Relaxed point defects in Ti3Ga2N (P4132)

Each is one defect in a periodic cell, named by the atoms that it adds and removes. Nearby atoms may have rearranged, and its site needn't be the most stable one. Unless it was free, the lattice is the bulk crystal's, which may come from another functional.

One Ti vacancy (Ga16N8Ti23), relaxed in r2SCAN:
47
Lattice="-6.8349 -6.8349 0 0 6.8349 6.8349 -6.8349 0 -6.8349" pbc="T T T"
Ga -13.182 -6.356 -6.358
Ti -9.932 -2.497 -4.851
N -10.947 -4.223 -4.328
Ti -8.205 -0.195 -4.279
Ga -7.316 -2.918 -3.9
Ti -9.343 -4.829 -3.149
Ga -10.756 -0.504 -2.933
Ga -3.876 -0.507 -2.909
Ti -11.698 -3.222 -2.636
N -7.849 0.798 -2.514
Ga -9.03 -2.181 -2.179
Ti -6.576 -0.764 -2.001
Ti -7.098 2.49 -1.513
Ti -7.103 -4.261 -1.424
Ga -4.638 1.216 -1.254
N -5.981 4.241 -0.885
N -5.981 -2.555 -0.846
Ti -8.864 0.275 -0.788
Ti -1.965 0.271 -0.848
Ga -9.777 -3.915 -0.496
Ga -9.766 2.948 -0.473
Ti -11.126 -1.45 -0.283
Ti -4.286 -1.426 -0.266
Ti -7.675 -1.974 0.283
Ti -7.67 4.843 0.258
Ga -6.335 0.48 0.484
N -2.54 -0.84 0.85
Ti -5.397 3.12 0.82
Ti -5.386 -3.709 0.945
N -9.421 -0.859 0.869
Ga -8.04 2.193 1.205
Ga -1.25 2.217 1.202
Ti -3.674 0.855 1.442
Ti -10.591 0.847 1.513
Ti -3.161 4.278 1.98
Ga -5.626 -1.224 2.189
Ga -5.614 5.603 2.187
Ti -8.287 -0.266 2.564
N -4.287 2.571 2.555
Ga -7.324 -2.963 2.925
Ti -5.981 1.436 3.144
Ti -2.618 1.978 3.715
N -7.674 0.847 4.279
Ti -4.858 3.702 4.282
Ga -2.184 4.63 4.629
Ti -6.564 -0.889 4.829
Ga -4.645 1.226 5.625

One Ga vacancy (Ga15N8Ti24), relaxed in r2SCAN:
47
Lattice="-6.8349 -6.8349 0 0 6.8349 6.8349 -6.8349 0 -6.8349" pbc="T T T"
Ti -9.982 -2.579 -4.852
N -11.146 -4.311 -4.311
Ti -8.285 -0.284 -4.231
Ga -7.29 -2.914 -3.908
Ti -6.007 1.432 -3.68
Ti -9.414 -4.852 -3.147
Ga -3.926 -0.507 -2.953
Ga -10.743 -0.455 -2.914
Ti -11.687 -3.147 -2.579
N -7.69 0.855 -2.544
Ga -9.038 -2.203 -2.203
Ti -6.556 -0.858 -1.984
Ti -7.119 -4.231 -1.45
Ti -7.111 2.572 -1.428
Ga -4.639 1.232 -1.228
N -5.98 -2.544 -0.855
Ti -8.819 0.278 -0.858
Ti -2.002 0.271 -0.888
N -5.98 4.312 -0.835
Ga -9.749 -3.908 -0.455
Ga -9.788 2.909 -0.507
Ti -11.066 -1.45 -0.284
Ti -4.263 -1.428 -0.276
Ti -7.693 -1.984 0.278
Ti -7.723 4.833 0.271
Ga -6.346 0.489 0.489
Ti -5.402 -3.68 0.828
N -9.379 -0.855 0.855
N -2.523 -0.835 0.855
Ti -5.399 3.159 0.857
Ga -1.1 2.083 1.171
Ga -8.063 2.196 1.232
Ti -10.515 0.828 1.432
Ti -3.676 0.857 1.436
Ti -3.143 4.274 1.985
Ga -5.664 5.735 2.083
Ga -5.603 -1.228 2.196
Ti -8.263 -0.276 2.572
N -4.266 2.569 2.569
Ga -7.342 -2.953 2.909
Ti -5.978 1.436 3.159
Ti -2.561 1.985 3.692
N -7.67 0.855 4.312
Ti -4.85 3.692 4.274
Ga -2.194 4.641 4.641
Ti -6.564 -0.888 4.833
Ga -4.752 1.171 5.735

One N vacancy (Ga16N7Ti24), relaxed in r2SCAN:
47
Lattice="-6.8349 -6.8349 0 0 6.8349 6.8349 -6.8349 0 -6.8349" pbc="T T T"
Ga -13.166 -6.331 -6.331
Ti -9.961 -2.509 -4.856
Ti -8.27 -0.274 -4.272
Ga -7.311 -2.936 -3.905
Ti -6.035 1.417 -3.688
Ti -9.343 -4.856 -3.126
Ga -3.892 -0.448 -2.956
Ga -10.74 -0.476 -2.936
Ti -11.69 -3.126 -2.509
N -7.706 0.857 -2.547
Ga -9.047 -2.213 -2.213
Ti -6.57 -0.856 -1.99
Ti -7.109 -4.272 -1.435
Ti -7.14 2.563 -1.404
Ga -4.651 1.247 -1.261
N -5.978 -2.547 -0.871
Ti -8.825 0.265 -0.856
Ti -1.973 0.281 -0.853
N -5.996 4.269 -0.838
Ga -9.77 -3.905 -0.476
Ga -9.79 2.943 -0.448
Ti -11.107 -1.435 -0.274
Ti -4.272 -1.404 -0.305
Ti -7.691 -1.99 0.265
Ti -7.687 4.861 0.281
Ga -6.347 0.488 0.488
Ti -5.417 -3.688 0.8
N -2.566 -0.838 0.839
N -9.382 -0.871 0.857
Ti -5.41 3.144 0.869
Ga -8.095 2.184 1.247
Ga -1.233 2.196 1.227
Ti -10.523 0.8 1.417
Ti -3.691 0.869 1.425
Ti -3.134 4.258 1.982
Ga -5.588 -1.261 2.184
Ga -5.608 5.602 2.196
Ti -8.239 -0.305 2.563
N -4.272 2.563 2.563
Ga -7.283 -2.956 2.943
Ti -5.966 1.425 3.144
Ti -2.577 1.982 3.701
N -7.673 0.839 4.269
Ti -4.853 3.701 4.258
Ga -2.196 4.639 4.639
Ti -6.554 -0.853 4.861
Ga -4.639 1.227 5.602
